Relaxed structures: Fm-3m KBr(100) on F-43m BP(100)

1 cell of KBr(100) on 2 of BP(100), with [01-1] along [001]; the film is strained by −2.2% and −2.2% in the plane and +0.5% along its normal. The learned potential PET-MAD placed the film on the substrate, for up to three pairs of terminations. DFT then relaxed up to 6 Å on each side of the interface, with the rest of the substrate held and the rest of the film rigid, and the same atoms of each slab alone.

The interface (20 B, 6 Br, 6 K and 20 P atoms), relaxed in r2SCAN+rVV10:
52
Lattice="3.201 3.201 0 -3.201 3.201 0 0 0 56" pbc="T T F"
P 0.001 4.794 6.813
B -1.128 4.801 8.282
B 1.129 4.803 8.286
P -1.6 3.201 9.262
P 1.602 3.201 9.26
B 0.001 0.044 10.416
B 0.001 3.156 10.417
P 0.001 4.801 11.528
P 0 1.599 11.567
B -1.601 1.601 12.679
B 1.601 1.601 12.679
P -1.6 3.201 13.811
P 1.6 3.201 13.811
B 0 0 14.942
B 0 3.201 14.942
P 0 1.601 16.074
P 0 4.802 16.074
B -1.601 1.601 17.206
B 1.601 1.601 17.206
P -1.6 3.201 18.338
P 1.6 3.201 18.338
B 0 0 19.469
B 0 3.201 19.469
P 0 1.601 20.601
P 0 4.802 20.601
B -1.601 1.601 21.733
B 1.601 1.601 21.733
P -1.6 3.201 22.865
P 1.6 3.201 22.865
B 0.003 0.005 23.997
B 0.002 3.186 23.999
P 0.017 4.796 25.104
P -0.002 1.592 25.158
B -1.546 4.79 26.229
B 1.564 4.791 26.308
P 1.591 3.126 27.427
P -1.606 3.249 27.427
B -0.014 0.431 28.429
B -0.019 2.728 28.44
P -0.525 1.567 29.799
K 1.178 3.733 32.655
Br -2.012 3.753 32.669
K -1.834 3.578 35.949
Br 1.367 3.579 35.939
Br -1.776 3.519 39.228
K 1.425 3.519 39.228
K -1.776 3.519 42.519
Br 1.425 3.519 42.519
Br -1.768 3.524 45.799
K 1.434 3.523 45.809
K -1.773 3.521 49.073
Br 1.428 3.522 49.1

The strained slab of Fm-3m KBr(100) alone (6 Br and 6 K atoms), relaxed in r2SCAN+rVV10:
12
Lattice="3.201 3.201 0 -3.201 3.201 0 0 0 30.24" pbc="T T F"
Br -1.583 3.309 6.898
K 1.623 3.31 6.929
K -1.565 3.296 10.182
Br 1.639 3.3 10.193
Br -1.6 3.294 13.471
K 1.601 3.294 13.471
K -1.6 3.294 16.761
Br 1.601 3.294 16.761
Br -1.591 3.299 20.041
K 1.611 3.299 20.051
K -1.596 3.296 23.315
Br 1.605 3.298 23.342

The interface (20 B, 6 Br, 6 K and 20 P atoms), relaxed in r2SCAN+rVV10:
52
Lattice="3.201 3.201 0 -3.201 3.201 0 0 0 53.76" pbc="T T F"
B 3.195 3.197 6.873
P -0.001 1.741 7.148
P 0.002 4.653 7.151
B -1.598 1.602 8.347
B 1.6 1.599 8.344
P -1.596 3.201 9.49
P 1.599 3.201 9.488
B 0 0 10.614
B 0.001 3.202 10.615
P 0 1.601 11.745
P 0 4.802 11.745
B -1.601 1.601 12.877
B 1.601 1.601 12.877
P -1.6 3.201 14.008
P 1.6 3.201 14.008
B 0 0 15.14
B 0 3.201 15.14
P 0 1.601 16.272
P 0 4.802 16.272
B -1.601 1.601 17.404
B 1.601 1.601 17.404
P -1.6 3.201 18.535
P 1.6 3.201 18.535
B 0 0 19.667
B 0 3.201 19.667
P 0 1.601 20.799
P 0 4.802 20.799
B -1.601 1.601 21.931
B 1.601 1.601 21.931
P -1.601 3.202 23.063
P 1.601 3.202 23.064
B -3.2 3.201 24.196
B 0 3.199 24.198
P 0.001 1.598 25.333
P 0.001 4.804 25.334
B -1.601 4.794 26.457
B 1.602 4.794 26.457
P -1.736 3.207 27.671
P 1.735 3.206 27.671
B 0 3.132 28.056
K -0.002 5.586 30.628
Br -0.002 2.353 30.776
K -0.009 2.502 34.029
Br -0.008 5.697 33.974
Br -0.012 2.528 37.284
K -0.012 5.729 37.284
K -0.012 2.528 40.574
Br -0.012 5.729 40.574
Br -0.004 2.533 43.854
K -0.003 5.734 43.864
K -0.009 2.53 47.128
Br -0.008 5.733 47.156
